Relaxed point defects in Y3BiS6 (P21/m)

Each is one defect in a periodic cell, named by the atoms that it adds and removes. Nearby atoms may have rearranged, and its site needn't be the most stable one. Unless it was free, the lattice is the bulk crystal's, which may come from another functional.

One S vacancy (Bi6S35Y18, charge +2), loosely relaxed in r2SCAN:
59
Lattice="-11.1569 0 0.0016 3.6921 0 -10.7334 0 -12.0394 0" pbc="T T T"
S 2.274 -8.826 -10.31
S 2.278 -1.211 -10.318
S 2.355 -5.016 -10.068
Y -0.317 -5.02 -9.887
Y -0.353 -9.093 -9.779
Y -0.351 -0.945 -9.788
S -3.05 -5.017 -9.716
S -3.113 -9.024 -9.629
S -3.109 -1.012 -9.632
Y -7.931 -11.04 -9.13
Y -7.299 -7.006 -8.987
Y -7.296 -3.027 -8.988
S 0.534 -11.041 -8.008
S -0.579 -7.008 -8.015
S -0.579 -3.027 -8.022
S -5.877 -5.02 -7.789
S -6.287 -9.285 -7.716
S -6.286 -0.748 -7.716
Bi -3.198 -6.946 -7.416
Bi -3.196 -3.082 -7.42
Bi -4.255 -11.024 -7.276
S -8.632 -7.028 -6.593
S -8.629 -3.002 -6.596
S -2.418 -9.071 -5.815
S -2.406 -0.975 -5.814
S -2.294 -5.016 -5.712
Y -0.463 -11.042 -5.424
Y -0.023 -7.049 -5.365
Y -7.361 -5.012 -5.426
Y -0.022 -2.994 -5.373
Y -7.282 -8.865 -5.187
Y -7.273 -1.169 -5.188
S -5.137 -7.042 -4.976
S -5.135 -3.005 -4.976
S -5.338 -11.038 -4.893
S 1.237 -9.238 -4.375
S 1.24 -0.808 -4.379
S 1.218 -5.019 -4.143
Bi -3.833 -1.158 -3.354
Bi -3.872 -8.908 -3.345
Bi -4.293 -5.028 -3.235
S -1.54 -7.118 -3.031
S -1.542 -2.921 -3.032
S -1.617 -11.045 -2.939
S -6.882 -5.02 -2.684
S -6.801 -9.041 -2.588
S -6.806 -0.99 -2.587
Y 0.028 -9.051 -1.881
Y 0.044 -0.989 -1.886
Y -0.162 -5.023 -1.819
S -4.321 -7.024 -0.991
S -4.319 -3.014 -0.994
S -4.356 -11.033 -0.865
Y -7.075 -11.038 -0.772
Y -7.063 -7.064 -0.816
Y -7.059 -2.967 -0.822
S -9.748 -6.994 -0.717
S -9.747 -3.051 -0.717
S -9.833 -11.038 -0.532

One S vacancy (Bi6S35Y18, charge -2), loosely relaxed in r2SCAN:
59
Lattice="-11.1569 0 0.0016 3.6921 0 -10.7334 0 -12.0394 0" pbc="T T T"
S 2.258 -5.028 -10.11
S 2.334 -9.098 -10.047
S 2.349 -0.976 -10.036
S -3.075 -9.003 -9.763
Y -0.356 -8.883 -9.842
S -3.157 -5.024 -9.771
Y -0.449 -5.023 -9.769
Y -0.347 -1.154 -9.844
S -3.068 -1.039 -9.75
Y -7.414 -7.019 -8.966
Y -7.397 -3.06 -8.966
Y -7.198 -11.041 -8.908
S -0.688 -7.026 -7.954
S -0.674 -3.003 -7.951
S -5.905 -5.052 -7.854
S -5.932 -8.905 -7.801
S -5.918 -1.157 -7.804
Bi -2.615 -10.99 -7.712
Bi -3.62 -6.994 -7.251
Bi -3.573 -2.859 -7.249
S 2.311 -11.05 -6.726
S -8.728 -7.029 -6.602
S -8.719 -3.03 -6.606
S -2.263 -9.1 -5.73
S -2.386 -5.015 -5.726
S -2.276 -0.939 -5.735
S -5.442 -11.053 -5.401
Y -7.415 -9.056 -5.43
Y -7.366 -5.031 -5.425
Y -7.416 -1 -5.426
Y -0.111 -11.035 -5.257
Y -0.129 -7.051 -5.306
Y -0.108 -3.016 -5.304
S -5.252 -3.11 -5.063
S -5.243 -6.928 -5.049
S 1.223 -5.038 -4.159
S 1.242 -9.046 -4.13
S 1.235 -1.009 -4.136
Bi -4.15 -9.558 -3.476
Bi -4.112 -5 -3.5
Bi -4.188 -0.462 -3.455
S -1.405 -11.051 -2.868
S -1.522 -7.036 -2.93
S -1.518 -3.03 -2.938
S -6.808 -9.098 -2.72
S -6.84 -5.015 -2.721
S -6.829 -0.944 -2.71
Y -0.113 -5.036 -1.81
Y -0.076 -9.012 -1.75
Y -0.078 -1.051 -1.75
Y -7.001 -11.035 -0.853
Y -7.019 -7.015 -0.899
S -4.319 -6.992 -0.901
Y -7.023 -3.025 -0.892
S -4.321 -3.048 -0.899
S -9.7 -11.053 -0.627
S -4.274 -11.043 -0.602
S -9.731 -7.023 -0.638
S -9.733 -3.044 -0.64

One Y vacancy (Bi6S36Y17, charge -3), loosely relaxed in r2SCAN:
59
Lattice="-11.1569 0 0.0016 3.6921 0 -10.7334 0 -12.0394 0" pbc="T T T"
S 2.298 -5.013 -10.067
S 2.264 -8.991 -10.028
S 2.265 -1.032 -10.028
Y -0.442 -9.079 -9.923
Y -0.387 -5.018 -9.922
Y -0.44 -0.956 -9.921
S -3.098 -5.017 -9.789
S -3.134 -8.913 -9.632
S -3.13 -1.118 -9.631
Y -7.327 -11.031 -9.002
Y -7.334 -7.017 -8.907
Y -7.333 -3.008 -8.908
S -0.623 -11.035 -8.046
S -0.547 -7.01 -8.046
S -0.55 -3.026 -8.046
S -5.925 -5.012 -7.788
S -5.948 -9.03 -7.736
S -5.948 -0.996 -7.739
Bi -3.213 -7.161 -7.568
Bi -3.212 -2.868 -7.562
Bi -3.287 -11.03 -7.452
S -8.721 -11.03 -6.598
S -8.675 -3.032 -6.55
S -8.676 -6.988 -6.55
S -2.316 -9.049 -5.778
S -2.314 -0.981 -5.779
S -2.164 -5.014 -5.734
Y -7.419 -9.034 -5.378
Y -7.417 -0.985 -5.378
Y -0.118 -11.039 -5.33
Y -0.095 -6.998 -5.307
Y -7.294 -5.01 -5.338
Y -0.094 -3.034 -5.307
S -5.182 -11.041 -5.011
S -5.095 -6.993 -5.034
S -5.089 -3.044 -5.034
S 1.183 -9.029 -4.133
S 1.259 -5.016 -4.111
S 1.187 -1.004 -4.133
Bi -3.883 -5.03 -3.609
Bi -4.383 -9.07 -3.229
Bi -4.376 -0.991 -3.241
S -1.566 -11.035 -2.991
S -1.542 -7.005 -2.934
S -1.541 -3.021 -2.932
S -6.922 -9.039 -2.729
S -6.785 -5.015 -2.668
S -6.915 -1 -2.731
Y -0.108 -5.014 -1.779
Y -0.132 -9.106 -1.744
Y -0.13 -0.925 -1.744
S -4.4 -11.036 -1.004
S -4.359 -7.067 -0.974
S -4.357 -2.967 -0.973
Y -7.098 -7.06 -0.926
Y -7.098 -2.967 -0.922
S -9.804 -11.033 -0.635
S -9.781 -7.033 -0.637
S -9.781 -2.998 -0.636

One Y vacancy (Bi6S36Y17, charge -2, atomic moments summing to 0.6 μB), loosely relaxed in r2SCAN:
59
Lattice="-11.1569 0 0.0016 3.6921 0 -10.7334 0 -12.0394 0" pbc="T T T"
S 2.272 -8.981 -9.995
S 2.3 -5.013 -10.043
S 2.272 -1.04 -9.993
Y -0.415 -9.019 -9.892
Y -0.386 -5.017 -9.94
Y -0.415 -1.015 -9.889
S -3.101 -5.016 -9.781
S -3.116 -8.939 -9.666
S -3.115 -1.092 -9.665
Y -7.325 -11.03 -8.99
Y -7.331 -7.004 -8.881
Y -7.334 -3.021 -8.881
S -0.658 -11.035 -8.094
S -0.541 -6.997 -8.041
S -0.544 -3.038 -8.038
S -5.917 -5.012 -7.759
S -5.941 -9.035 -7.723
S -5.943 -0.99 -7.726
Bi -3.207 -7.166 -7.607
Bi -3.208 -2.862 -7.603
Bi -3.364 -11.034 -7.467
S -8.759 -11.029 -6.609
S -8.681 -7.002 -6.522
S -8.682 -3.016 -6.521
S -2.319 -9.065 -5.793
S -2.162 -5.014 -5.751
S -2.315 -0.964 -5.79
Y -0.168 -11.037 -5.397
Y -7.443 -9.056 -5.369
Y -7.442 -0.961 -5.37
Y -0.103 -7.005 -5.293
Y -7.315 -5.008 -5.316
Y -0.102 -3.029 -5.29
S -5.094 -6.979 -5.064
S -5.087 -3.063 -5.065
S -5.186 -11.041 -5.044
S 1.119 -9.079 -4.115
S 1.241 -5.017 -4.097
S 1.119 -0.952 -4.116
Bi -3.806 -5.032 -3.622
Bi -4.382 -8.985 -3.355
Bi -4.374 -1.079 -3.356
S -1.554 -6.995 -2.925
S -1.554 -3.033 -2.922
S -1.706 -11.034 -2.797
S -6.902 -9.06 -2.728
S -6.796 -5.015 -2.667
S -6.896 -0.981 -2.731
Y -0.103 -5.013 -1.753
Y -0.117 -9.076 -1.686
Y -0.119 -0.956 -1.687
S -4.095 -11.037 -1.126
S -4.356 -7.064 -0.986
S -4.357 -2.967 -0.985
Y -7.091 -7.057 -0.946
Y -7.092 -2.971 -0.941
S -9.8 -11.036 -0.629
S -9.777 -7.028 -0.614
S -9.776 -3.001 -0.612

One Bi vacancy (Bi5S36Y18, charge -3), loosely relaxed in r2SCAN:
59
Lattice="-11.1569 0 0.0016 3.6921 0 -10.7334 0 -12.0394 0" pbc="T T T"
S 2.32 -9.043 -10.075
S 2.278 -5.015 -10.055
S 2.321 -0.988 -10.076
Y -0.44 -5.024 -9.873
Y -0.405 -9.07 -9.828
S -3.124 -8.977 -9.794
S -3.146 -5.022 -9.821
S -3.123 -1.064 -9.798
Y -0.407 -0.975 -9.828
Y -7.265 -11.036 -8.907
Y -7.359 -7.02 -8.922
Y -7.357 -3.009 -8.921
S -0.475 -11.042 -8.097
S -0.633 -7.03 -8.023
S -0.626 -3.015 -8.02
S -5.955 -5.017 -7.769
S -5.934 -8.971 -7.745
S -5.939 -1.057 -7.748
Bi -3.329 -7.271 -7.361
Bi -3.312 -2.794 -7.347
S -8.639 -11.028 -6.568
S -8.72 -7.019 -6.563
S -8.721 -3.004 -6.564
S -2.233 -8.933 -5.663
S -2.331 -5.011 -5.741
S -2.232 -1.105 -5.659
Y -0.202 -11.041 -5.458
Y -7.388 -9.022 -5.38
Y -7.397 -5.009 -5.416
Y -7.387 -0.998 -5.384
Y -0.154 -7.027 -5.311
Y -0.153 -3.01 -5.304
S -5.063 -11.042 -5.055
S -5.123 -7.048 -5.018
S -5.127 -2.992 -5.02
S 1.169 -9.066 -4.164
S 1.173 -0.968 -4.165
S 1.213 -5.02 -4.113
Bi -4.084 -9.109 -3.479
Bi -4.088 -0.934 -3.476
Bi -4.032 -5.022 -3.414
S -1.601 -11.036 -2.992
S -1.551 -6.984 -2.886
S -1.548 -3.048 -2.881
S -6.794 -5.023 -2.766
S -6.835 -9.06 -2.716
S -6.838 -0.981 -2.716
Y -0.138 -9.026 -1.789
Y -0.134 -1.009 -1.79
Y -0.097 -5.017 -1.75
S -4.356 -11.042 -0.982
S -4.33 -7.011 -0.976
S -4.331 -3.033 -0.974
Y -7.044 -7.026 -0.901
Y -7.044 -3.015 -0.902
Y -7.066 -11.042 -0.808
S -9.775 -11.036 -0.68
S -9.763 -7.044 -0.648
S -9.763 -2.993 -0.648

One Bi vacancy (Bi5S36Y18, charge -2, atomic moments summing to 0.6 μB), relaxed in r2SCAN:
59
Lattice="-11.1569 0 0.0016 3.6921 0 -10.7334 0 -12.0394 0" pbc="T T T"
S 2.329 -9.062 -10.055
S 2.271 -5.012 -10.056
S 2.331 -0.966 -10.057
Y -0.376 -8.987 -9.899
Y -0.442 -5.026 -9.866
Y -0.373 -1.06 -9.902
S -3.082 -9.01 -9.768
S -3.149 -5.021 -9.809
S -3.073 -1.031 -9.765
Y -7.196 -11.036 -8.946
Y -7.363 -7.007 -8.917
Y -7.36 -3.018 -8.912
S -0.264 -11.045 -8.017
S -0.638 -7.038 -8.022
S -0.629 -3.01 -8.024
S -5.96 -5.015 -7.752
S -5.937 -8.969 -7.734
S -5.931 -1.058 -7.738
Bi -3.351 -7.301 -7.381
Bi -3.336 -2.769 -7.376
S -8.731 -11.028 -6.676
S -8.731 -7.016 -6.56
S -8.727 -3.002 -6.557
S -2.325 -5.014 -5.76
S -2.242 -8.963 -5.68
S -2.236 -1.077 -5.683
Y -7.426 -9.019 -5.392
Y -7.406 -5.009 -5.392
Y -7.415 -0.996 -5.392
Y -0.258 -11.039 -5.304
Y -0.162 -7.02 -5.312
Y -0.156 -3.012 -5.309
S -5.121 -11.044 -5.067
S -5.127 -7.052 -5.027
S -5.126 -2.99 -5.033
S 1.167 -9.065 -4.151
S 1.205 -5.018 -4.114
S 1.175 -0.965 -4.15
Bi -4.132 -9.106 -3.485
Bi -3.962 -5.031 -3.49
Bi -4.112 -0.953 -3.498
S -1.63 -11.037 -2.922
S -1.564 -6.977 -2.894
S -1.556 -3.045 -2.891
S -6.849 -9.053 -2.721
S -6.782 -5.022 -2.749
S -6.843 -0.993 -2.719
Y -0.151 -9.013 -1.778
Y -0.14 -1.016 -1.777
Y -0.092 -5.014 -1.747
S -4.329 -7.011 -0.981
S -4.328 -3.038 -0.98
S -4.358 -11.04 -0.943
Y -7.048 -7.015 -0.895
Y -7.046 -3.026 -0.898
Y -7.057 -11.046 -0.821
S -9.764 -11.031 -0.709
S -9.763 -7.048 -0.639
S -9.761 -2.985 -0.637

One interstitial S atom (Bi6S37Y18, charge -2), relaxed in r2SCAN:
61
Lattice="-11.1569 0 0.0016 3.6921 0 -10.7334 0 -12.0394 0" pbc="T T T"
S 2.336 -9.026 -10.085
S 2.336 -5.024 -10.086
S 2.352 -1.003 -10.037
Y -0.389 -8.992 -9.936
Y -0.39 -5.052 -9.931
S -3.134 -8.977 -9.828
S -3.135 -5.076 -9.833
S -3.106 -1 -9.671
Y -0.319 -1.007 -9.418
Y -7.288 -11.002 -8.946
Y -7.309 -7.025 -8.944
Y -7.291 -3.047 -8.948
S -0.824 -10.728 -8.027
S -0.607 -7.02 -8.04
S -0.841 -3.314 -8.029
S -5.802 -8.976 -7.769
S -5.799 -5.075 -7.772
S -5.968 -1.008 -7.693
Bi -3.345 -6.984 -7.42
Bi -3.43 -10.997 -7.277
Bi -3.445 -2.975 -7.274
S 0.863 -1.01 -6.966
S -8.556 -10.689 -6.606
S -8.601 -7.024 -6.574
S -8.563 -3.366 -6.61
S -2.316 -8.99 -5.71
S -2.319 -5.039 -5.706
S -2.435 -0.993 -5.731
Y -7.832 -1.009 -5.609
Y -0.016 -11.101 -5.42
Y -0.022 -2.956 -5.419
Y -7.218 -8.94 -5.308
Y 0.003 -7.027 -5.349
Y -7.217 -5.106 -5.312
S -5.047 -7.022 -4.979
S -5.103 -10.972 -4.944
S -5.113 -3.075 -4.944
S 1.266 -9.027 -4.135
S 1.266 -5.027 -4.133
S 1.223 -1.01 -3.911
Bi -3.916 -9.092 -3.42
Bi -3.932 -4.98 -3.425
Bi -4.294 -1.012 -3.183
S -1.566 -10.989 -2.997
S -1.517 -7.028 -2.983
S -1.566 -3.056 -2.993
S -6.905 -1.003 -2.777
S -6.751 -9.077 -2.667
S -6.753 -4.969 -2.666
Y -0.067 -9.033 -1.811
Y -0.072 -5.017 -1.814
Y -0.23 -1.007 -1.751
Y -7.047 -7.027 -0.95
S -4.306 -7.021 -1.018
S -4.319 -11.157 -0.896
S -4.32 -2.888 -0.891
Y -7.038 -11.046 -0.84
Y -7.039 -2.996 -0.836
S -9.757 -11.055 -0.664
S -9.748 -7.024 -0.67
S -9.759 -2.998 -0.664

One interstitial S atom (Bi6S37Y18, charge -1, atomic moments summing to 0.7 μB), relaxed in r2SCAN:
61
Lattice="-11.1569 0 0.0016 3.6921 0 -10.7334 0 -12.0394 0" pbc="T T T"
S 2.331 -9.09 -10.073
S 2.345 -5.082 -10.06
S 2.368 -1.072 -10.091
Y -0.38 -8.894 -9.931
Y -0.357 -4.961 -9.907
S -3.133 -8.919 -9.812
S -3.104 -5.011 -9.781
S -3.099 -0.913 -9.701
Y -0.356 -0.891 -9.624
Y -7.312 -11.099 -8.954
Y -7.293 -7.098 -8.947
Y -7.311 -3.089 -8.932
S -0.758 -10.624 -8.031
S -0.604 -6.92 -8.031
S -0.81 -3.159 -8.003
S -5.877 -9.097 -7.753
S -5.825 -5.116 -7.75
S -5.889 -1.082 -7.719
Bi -3.306 -6.771 -7.425
Bi -3.391 -10.804 -7.338
Bi -3.539 -2.801 -7.217
S 0.58 -1.166 -7.179
S -8.597 -11.085 -6.572
S -8.639 -7.12 -6.596
S -8.503 -3.265 -6.517
S -2.34 -8.959 -5.692
S -2.331 -4.975 -5.69
S -2.452 -0.917 -5.696
Y -0.087 -11.237 -5.42
Y -7.352 -9.1 -5.357
Y -0.035 -7.125 -5.354
Y 0.025 -3.058 -5.359
Y -7.403 -1.121 -5.359
Y -7.283 -5.186 -5.318
S -5.127 -10.973 -4.958
S -5.081 -6.996 -4.991
S -5.136 -2.995 -4.936
S 1.211 -9.163 -4.176
S 1.263 -5.146 -4.126
S 1.317 -1.098 -4.01
Bi -4.024 -8.928 -3.43
Bi -4.013 -4.913 -3.366
Bi -4.104 -0.823 -3.208
S -1.558 -11.12 -2.983
S -1.536 -7.095 -2.976
S -1.531 -3.089 -2.987
S -6.806 -8.977 -2.705
S -6.771 -4.9 -2.675
S -6.795 -0.939 -2.677
Y -0.099 -9.11 -1.812
Y -0.087 -5.081 -1.797
Y -0.112 -1.079 -1.781
S -4.324 -6.923 -1.03
Y -7.051 -10.958 -0.853
S -4.317 -11.021 -0.939
Y -7.068 -6.955 -0.929
S -4.3 -2.879 -0.912
Y -7.025 -2.929 -0.812
S -9.749 -11.094 -0.661
S -9.758 -7.095 -0.682
S -9.736 -3.081 -0.642

One interstitial Y atom (Bi6S36Y19, charge +3), relaxed in r2SCAN:
61
Lattice="-11.1569 0 0.0016 3.6921 0 -10.7334 0 -12.0394 0" pbc="T T T"
Y -0.632 -1.004 -10.163
S 2.359 -9.044 -10.038
S 2.364 -5.009 -10.039
S 2.277 -1.006 -9.957
S -3.223 -1.006 -9.853
Y -0.347 -9.063 -9.811
Y -0.343 -4.99 -9.812
S -3.079 -9.03 -9.725
S -3.077 -5.018 -9.731
Y -7.168 -10.975 -9.044
Y -7.306 -7.029 -8.957
Y -7.17 -3.077 -9.042
S -0.589 -11.173 -8.04
S -0.593 -7.026 -8.011
S -0.591 -2.875 -8.044
S -5.784 -1.008 -7.763
S -5.816 -9.035 -7.735
S -5.815 -5.018 -7.741
Bi -3.274 -7.015 -7.508
Y 1.272 -1.001 -7.476
Bi -3.653 -10.976 -7.269
Bi -3.64 -3.053 -7.281
S -8.469 -11.035 -6.623
S -8.647 -7.021 -6.598
S -8.478 -3.013 -6.619
S -2.39 -9.013 -5.754
S -2.383 -5.031 -5.756
S -2.422 -1.003 -5.734
Y -7.343 -8.97 -5.357
Y -7.334 -5.074 -5.361
Y -0.42 -10.896 -5.253
Y -0.062 -7.027 -5.338
Y -0.402 -3.168 -5.254
Y -7.125 -1.003 -5.298
S -5.135 -11.024 -4.966
S -5.134 -7.026 -5.018
S -5.128 -3.03 -4.972
S 1.05 -1.006 -4.508
S 1.183 -9.088 -4.176
S 1.192 -4.975 -4.169
Bi -3.905 -1.007 -3.429
Bi -4.151 -8.922 -3.284
Bi -4.148 -5.127 -3.293
S -1.6 -7.03 -3
S -1.648 -11.076 -2.88
S -1.646 -2.978 -2.885
S -6.831 -8.988 -2.71
S -6.828 -5.061 -2.71
S -6.836 -1.005 -2.693
Y -0.042 -1.007 -1.935
Y -0.149 -8.996 -1.79
Y -0.149 -5.059 -1.795
S -4.362 -10.94 -1.016
S -4.318 -7.028 -0.964
S -4.364 -3.109 -1.017
Y -7.101 -11.017 -0.919
Y -7.105 -3.03 -0.923
S -9.786 -11.048 -0.778
Y -7.07 -7.026 -0.839
S -9.79 -3.008 -0.776
S -9.771 -7.027 -0.682

One interstitial Y atom (Bi6S36Y19, charge +2, atomic moments summing to 0.6 μB), loosely relaxed in r2SCAN:
61
Lattice="-11.1569 0 0.0016 3.6921 0 -10.7334 0 -12.0394 0" pbc="T T T"
Y -0.579 -1.012 -10.098
S 2.36 -9.038 -10.048
S 2.358 -5.012 -10.047
S 2.301 -1.004 -9.984
Y -0.35 -9.07 -9.814
Y -0.35 -4.988 -9.809
S -3.212 -1.013 -9.821
S -3.079 -9.031 -9.731
S -3.079 -5.023 -9.731
Y -7.182 -10.981 -9.041
Y -7.305 -7.024 -8.958
Y -7.185 -3.071 -9.039
S -0.601 -11.146 -8.036
S -0.592 -7.029 -8.006
S -0.6 -2.902 -8.043
S -5.814 -9.031 -7.746
S -5.814 -5.014 -7.747
S -5.811 -1.008 -7.746
Bi -3.267 -7.017 -7.493
Y 1.29 -1 -7.479
Bi -3.63 -10.983 -7.269
Bi -3.621 -3.043 -7.279
S -8.497 -10.991 -6.634
S -8.645 -7.019 -6.604
S -8.513 -3.057 -6.63
S -2.393 -9.012 -5.745
S -2.381 -5.027 -5.748
S -2.418 -1.003 -5.728
Y -7.334 -8.975 -5.369
Y -7.329 -5.063 -5.372
Y -0.388 -10.899 -5.277
Y -0.055 -7.025 -5.332
Y -0.37 -3.157 -5.285
Y -7.214 -1.003 -5.313
S -5.141 -11.022 -4.967
S -5.136 -7.026 -5.012
S -5.138 -3.032 -4.971
S 1.071 -1.003 -4.492
S 1.193 -9.077 -4.173
S 1.197 -4.98 -4.163
Bi -3.951 -1.014 -3.424
Bi -4.171 -8.947 -3.292
Bi -4.16 -5.105 -3.297
S -1.59 -7.027 -2.999
S -1.637 -11.072 -2.897
S -1.635 -2.978 -2.903
S -6.845 -9 -2.702
S -6.836 -5.058 -2.709
S -6.829 -1.009 -2.696
Y -0.047 -1.006 -1.937
Y -0.148 -9.001 -1.802
Y -0.152 -5.05 -1.803
S -4.359 -10.956 -1.011
S -4.322 -7.027 -0.96
S -4.36 -3.101 -1.016
Y -7.089 -11.035 -0.906
Y -7.09 -3.021 -0.91
S -9.78 -11.044 -0.775
Y -7.066 -7.025 -0.841
S -9.782 -3.009 -0.772
S -9.769 -7.026 -0.684

One interstitial Bi atom (Bi7S36Y18, charge +5), loosely relaxed in r2SCAN:
61
Lattice="-11.1569 0 0.0016 3.6921 0 -10.7334 0 -12.0394 0" pbc="T T T"
S 2.071 -5.132 -10.18
S 2.276 -9.042 -10.065
S 2.273 -1.057 -10.069
Y -0.663 -5.06 -9.887
S -3.362 -4.868 -9.874
S -3.212 -1.178 -9.929
Y -0.508 -1.035 -9.918
Y -0.395 -9.045 -9.812
S -3.152 -9.063 -9.711
Y -5.266 -2.945 -9.423
Y -7.334 -10.953 -8.956
Y -7.407 -7.022 -8.943
Bi 2.297 -3.172 -8.53
S -0.691 -11.124 -8.08
S -0.306 -3.064 -8.05
S -0.731 -7.012 -8.042
S -5.817 -0.911 -7.776
S -5.91 -8.969 -7.746
S -6.309 -4.727 -7.743
Bi -3.41 -11.059 -7.357
Bi -3.406 -7.29 -7.4
Bi -3.692 -3.098 -6.743
S -8.617 -11.008 -6.584
S -8.752 -6.914 -6.606
S -2.334 -9.061 -5.755
S -2.393 -5.059 -5.666
S -8.91 -2.434 -5.695
S -2.36 -1.079 -5.716
Y -0.016 -11.026 -5.492
Y -7.449 -8.898 -5.394
Y -0.129 -7.108 -5.382
Y -6.957 -0.67 -5.386
Y -7.495 -4.974 -5.248
Y -0.405 -3.163 -5.241
S -4.975 -10.926 -4.99
S -5.168 -7 -5.042
S -5.261 -3.023 -4.775
S 1.241 -1.176 -4.318
S 1.171 -9.068 -4.153
S 1.096 -5.082 -4.176
Bi -4.274 -8.865 -3.278
Bi -4.019 -5.179 -3.252
Bi -3.875 -0.741 -3.236
S -1.46 -11.226 -3.107
S -1.683 -7.068 -3.006
S -1.661 -3.026 -2.88
S -6.759 -0.803 -2.776
S -6.901 -9.03 -2.717
S -6.808 -5.222 -2.736
Y -0.199 -5.11 -1.852
Y -0.206 -9.099 -1.802
Y -0.131 -1.105 -1.748
Y -6.866 -2.996 -1.352
S -9.63 -3.101 -1.154
S -4.341 -11.029 -0.997
S -4.464 -7.061 -0.973
S -4.266 -3.054 -0.994
Y -7.144 -11.028 -0.877
Y -7.243 -7.069 -0.845
S -9.831 -11.109 -0.682
S -9.904 -7.065 -0.665

One interstitial Bi atom (Bi7S36Y18, charge +3), loosely relaxed in r2SCAN:
61
Lattice="-11.1569 0 0.0016 3.6921 0 -10.7334 0 -12.0394 0" pbc="T T T"
S 2.363 -9.028 -10.002
S 2.348 -5.028 -9.89
S 2.355 -0.983 -9.89
Y -0.344 -9.035 -9.835
S -3.095 -9.04 -9.721
Y -0.319 -5.076 -9.718
Y -0.313 -0.959 -9.722
S -3.04 -0.915 -9.652
S -3.041 -5.105 -9.647
Y -7.248 -10.996 -8.896
Y -7.258 -7.056 -8.898
Y -7.372 -3.007 -8.79
S -0.588 -3.013 -7.989
S -0.575 -10.984 -7.949
S -0.595 -7.093 -7.95
S -5.772 -4.978 -7.799
S -5.774 -1.042 -7.795
S -5.807 -9.019 -7.681
Bi -3.27 -10.94 -7.343
Bi -3.305 -7.158 -7.318
Bi -3.516 -3.02 -7.261
S -8.611 -11.063 -6.526
S -8.613 -6.981 -6.52
S -8.507 -3.009 -6.228
S -2.272 -5.032 -5.721
S -2.273 -0.99 -5.722
S -2.282 -9.036 -5.645
Y -7.061 -5.138 -5.45
Y -0.234 -3.014 -5.373
Y -7.074 -0.871 -5.445
Y -0.04 -11.005 -5.302
Y -7.354 -9.022 -5.343
Y -0.041 -7.065 -5.311
S -5.034 -11.012 -4.965
S -5.028 -7.045 -4.951
S -5.011 -3.017 -4.963
S 1.247 -9.033 -4.079
S 1.103 -4.982 -4.02
S 1.112 -1.042 -4.021
Bi -3.808 -0.948 -3.456
Bi -3.8 -5.09 -3.449
Bi -4.135 -9.049 -3.172
S -1.601 -11.025 -2.962
S -1.6 -7.036 -2.965
Y -8.618 -3.016 -3.001
S -1.667 -3.003 -2.936
S -6.81 -9.026 -2.674
S -6.782 -4.997 -2.71
S -6.779 -1.034 -2.711
Y -0.102 -9.031 -1.724
Y -0.299 -5.079 -1.637
Y -0.294 -0.939 -1.638
Y -7.07 -11.049 -0.87
S -4.33 -11.046 -0.944
Y -7.068 -7.014 -0.853
S -4.33 -7.025 -0.939
S -4.148 -3.015 -0.854
S -9.777 -11.064 -0.654
S -9.781 -6.994 -0.654
S -9.864 -3.011 -0.68
Bi -6.669 -3.018 -0.524

One interstitial Bi atom (Bi7S36Y18, charge +4, atomic moments summing to 0.7 μB), loosely relaxed in r2SCAN:
61
Lattice="-11.1569 0 0.0016 3.6921 0 -10.7334 0 -12.0394 0" pbc="T T T"
S 2.104 -5.213 -10.203
S 2.138 -0.864 -10.166
S 2.262 -9.034 -10.06
Y -0.611 -5.059 -9.895
S -3.294 -4.867 -9.89
S -3.267 -1.163 -9.892
Y -0.58 -0.994 -9.878
Y -0.419 -9.049 -9.792
S -3.169 -9.028 -9.707
Y -5.229 -2.992 -9.331
Y -7.357 -10.983 -8.953
Y -7.363 -7.071 -8.954
Bi 2.404 -3.059 -8.731
S -0.17 -3.04 -8.1
S -0.742 -11.094 -8.026
S -0.737 -6.999 -8.028
S -6.092 -4.936 -7.759
S -5.899 -9.027 -7.733
S -5.995 -1.009 -7.734
Bi -3.425 -7.177 -7.365
Bi -3.466 -11.009 -7.309
Bi -3.625 -3.048 -6.682
S -8.715 -11.008 -6.625
S -8.729 -7.014 -6.628
S -8.666 -2.95 -6.132
S -2.393 -9.045 -5.744
S -2.316 -5.011 -5.66
S -2.339 -1.027 -5.673
Y -0.072 -11.02 -5.388
Y -7.449 -9.001 -5.39
Y -0.082 -7.046 -5.378
Y -7.362 -5.135 -5.332
Y -7.315 -0.816 -5.336
Y -0.162 -3.022 -5.249
S -5.113 -11.017 -5.003
S -5.126 -7.038 -5.023
S -5.222 -3.028 -4.747
S 1.194 -5.049 -4.154
S 1.195 -0.981 -4.156
S 1.162 -9.031 -4.128
Bi -4.226 -9.007 -3.336
Bi -4.002 -5.194 -3.242
Bi -3.987 -0.824 -3.221
S -1.643 -11.06 -3.036
S -1.654 -7.015 -3.025
S -1.622 -3.003 -2.929
S -6.885 -9.038 -2.718
S -6.786 -5.209 -2.746
S -6.78 -0.821 -2.743
Y -0.164 -5.051 -1.863
Y -0.159 -0.978 -1.852
Y -0.219 -9.038 -1.789
Y -6.916 -3.015 -1.318
S -4.411 -11.026 -0.968
S -4.428 -7.068 -0.974
S -9.709 -3.015 -1.029
S -4.289 -3.021 -0.999
Y -7.184 -11.005 -0.85
Y -7.201 -7.068 -0.86
S -9.855 -11.039 -0.673
S -9.869 -7.03 -0.675
